Relaxed crystal structures

Li4Fe3CrO8 (C2/m), relaxed in r2SCAN+U:
{"group": "C2/m", "cell": {"a": 10.226, "b": 5.881, "c": 5.09, "beta": 109.37}, "sites": [["Li", "4e", 0.25, 0.25, 0], ["Li", "4i", 0.2506, 0, 0.5052], ["Fe", "2a", 0, 0, 0], ["Fe", "4h", 0, 0.2515, 0.5], ["Cr", "2b", 0, 0.5, 0], ["O", "4i", 0.1158, 0, 0.7435], ["O", "4i", 0.3855, 0, 0.252], ["O", "8j", 0.1145, 0.254, 0.2407]]}

Li2MnFeO4 (P2/m), relaxed in r2SCAN+U:
{"group": "P2/m", "cell": {"a": 5.256, "b": 2.887, "c": 5.216, "beta": 112.41}, "sites": [["Mn", "1a", 0, 0, 0], ["Fe", "1e", 0.5, 0.5, 0], ["Li", "1f", 0, 0.5, 0.5], ["Li", "1g", 0.5, 0, 0.5], ["O", "2m", 0.2661, 0, 0.7584], ["O", "2n", 0.7648, 0.5, 0.7829]]}

Li4Fe3WO8 (C2), relaxed in r2SCAN+U:
{"group": "C2", "cell": {"a": 10.23, "b": 6.08, "c": 5.958, "beta": 123.81}, "sites": [["Li", "2a", 0, 0, 0], ["Li", "2a", 0, 0.4816, 0], ["Li", "4c", 0.2476, 0.7211, 0.492], ["Fe", "2b", 0, 0.977, 0.5], ["Fe", "4c", 0.2494, 0.7302, 0.9975], ["W", "2b", 0, 0.4736, 0.5], ["O", "4c", 0.0063, 0.252, 0.2695], ["O", "4c", 0.0059, 0.6968, 0.2734], ["O", "4c", 0.2286, 0.4762, 0.7156], ["O", "4c", 0.2361, 0.9795, 0.765]]}

Li3Fe2As3O8 (Pm), relaxed in r2SCAN+U:
{"group": "Pm", "cell": {"a": 4.63, "b": 12.011, "c": 3.35, "beta": 93.94}, "sites": [["As", "2c", 0.071, 0.1259, 0.357], ["As", "1b", 0.5744, 0.5, 0.7919], ["Fe", "2c", 0.6026, 0.2567, 0.9343], ["Li", "2c", 0.137, 0.3896, 0.3003], ["Li", "1a", 0.6101, 0, 0.6657], ["O", "1a", -0.0241, 0, 0.0204], ["O", "2c", 0.1022, 0.2406, 0.0326], ["O", "2c", 0.6931, 0.1473, 0.4195], ["O", "2c", 0.5669, 0.3715, 0.4871], ["O", "1b", 1.1978, 0.5, 0.8358]]}

LiPb2FeO4 (C2), relaxed in r2SCAN+U:
{"group": "I2", "cell": {"a": 5.337, "b": 9.43, "c": 4.954, "beta": 79.05}, "sites": [["Fe", "2a", 0, 0, 0], ["Li", "2b", 0, 0.7559, 0.5], ["Pb", "2b", 0, 0.2669, 0.5], ["Pb", "2a", 0, 0.532, 0], ["O", "4c", 0.2158, 0.1145, 0.1715], ["O", "4c", 0.805, 0.8804, 0.272]]}

Li3Fe2V3O8 (P-1), relaxed in r2SCAN+U:
{"group": "P-1", "cell": {"a": 5.904, "b": 5.926, "c": 5.988, "alpha": 90.96, "beta": 119.11, "gamma": 119.37}, "sites": [["Li", "1a", 0, 0, 0], ["Li", "1c", 0, 0.5, 0], ["Li", "1d", 0.5, 0, 0], ["Fe", "1e", 0.5, 0.5, 0], ["Fe", "1f", 0.5, 0, 0.5], ["V", "1b", 0, 0, 0.5], ["V", "1g", 0, 0.5, 0.5], ["V", "1h", 0.5, 0.5, 0.5], ["O", "2i", 0.0057, 0.2478, 0.2727], ["O", "2i", 0.0129, 0.7591, 0.2725], ["O", "2i", 0.4779, 0.7306, 0.7284], ["O", "2i", 0.4943, 0.2663, 0.742]]}

Li3Fe2P3O8 (Pm), relaxed in r2SCAN+U:
{"group": "Pm", "cell": {"a": 5.078, "b": 10.683, "c": 3.893, "beta": 110.71}, "sites": [["P", "2c", 0.089, 0.1295, 0.33], ["P", "1b", 0.8117, 0.5, 0.4961], ["Fe", "2c", 0.6551, 0.2854, 0.8229], ["Li", "2c", 0.2294, 0.3877, 0.1504], ["Li", "1a", 0.4928, 0, 0.9651], ["O", "1a", 0.1567, 0, 0.1176], ["O", "2c", 0.0629, 0.2378, 0.0416], ["O", "2c", 0.3996, 0.147, 0.6226], ["O", "2c", 0.6294, 0.3809, 0.2772], ["O", "1b", 0.1018, 0.5, 0.4393]]}

Li3Fe2V3O8 (C2/m), relaxed in r2SCAN+U:
{"group": "C2/m", "cell": {"a": 10.338, "b": 5.84, "c": 5.928, "beta": 124.38}, "sites": [["Li", "2a", 0, 0, 0], ["V", "2b", 0, 0.5, 0], ["V", "4e", 0.25, 0.25, 0], ["Fe", "2c", 0, 0, 0.5], ["Fe", "2d", 0, 0.5, 0.5], ["Li", "4f", 0.25, 0.25, 0.5], ["O", "4i", 0.2582, 0, 0.2388], ["O", "4i", 0.2461, 0.5, 0.2355], ["O", "8j", 0.9921, 0.251, 0.2281]]}
